Relaxed crystal structures

La3Cu4P4O2 (I4/mmm), relaxed in r2SCAN:
{"group": "I4/mmm", "cell": {"a": 4.041, "c": 26.895}, "sites": [["La", "2a", 0, 0, 0], ["La", "4e", 0, 0, 0.296], ["Cu", "8g", 0, 0.5, 0.0934], ["P", "4e", 0, 0, 0.1369], ["P", "4e", 0, 0, 0.4581], ["O", "4d", 0, 0.5, 0.25]]}

Sr3Cu4P4F2 (I4/mmm), relaxed in r2SCAN:
{"group": "I4/mmm", "cell": {"a": 4.032, "c": 27.102}, "sites": [["Sr", "2a", 0, 0, 0], ["Sr", "4e", 0, 0, 0.3024], ["Cu", "8g", 0, 0.5, 0.0926], ["P", "4e", 0, 0, 0.1367], ["P", "4e", 0, 0, 0.4586], ["F", "4d", 0, 0.5, 0.25]]}

SrCuPF (P4/nmm), relaxed in PBEsol:
{"group": "P4/nmm", "origin": 2, "cell": {"a": 3.983, "c": 8.398}, "sites": [["Sr", "2c", 0.25, 0.25, 0.1699], ["Cu", "2b", 0.75, 0.25, 0.5], ["P", "2c", 0.25, 0.25, 0.6425], ["F", "2a", 0.75, 0.25, 0]]}

LaCuPO (P4/nmm), relaxed in r2SCAN:
{"group": "P4/nmm", "origin": 2, "cell": {"a": 4.033, "c": 8.4}, "sites": [["La", "2c", 0.25, 0.25, 0.1481], ["Cu", "2b", 0.75, 0.25, 0.5], ["P", "2c", 0.25, 0.25, 0.6414], ["O", "2a", 0.75, 0.25, 0]]}

SrCuPH (P4/nmm), relaxed in r2SCAN:
{"group": "P4/nmm", "origin": 2, "cell": {"a": 4.003, "c": 8.367}, "sites": [["Sr", "2c", 0.25, 0.25, 0.168], ["Cu", "2b", 0.75, 0.25, 0.5], ["P", "2c", 0.25, 0.25, 0.6456], ["H", "2a", 0.75, 0.25, 0]]}

SrCu4P2 (R-3m), relaxed in r2SCAN:
{"group": "R-3m", "cell": {"a": 4.035, "c": 23.285}, "sites": [["Sr", "3a", 0, 0, 0], ["Cu", "6c", 0, 0, 0.1448], ["Cu", "6c", 0, 0, 0.4353], ["P", "6c", 0, 0, 0.245]]}
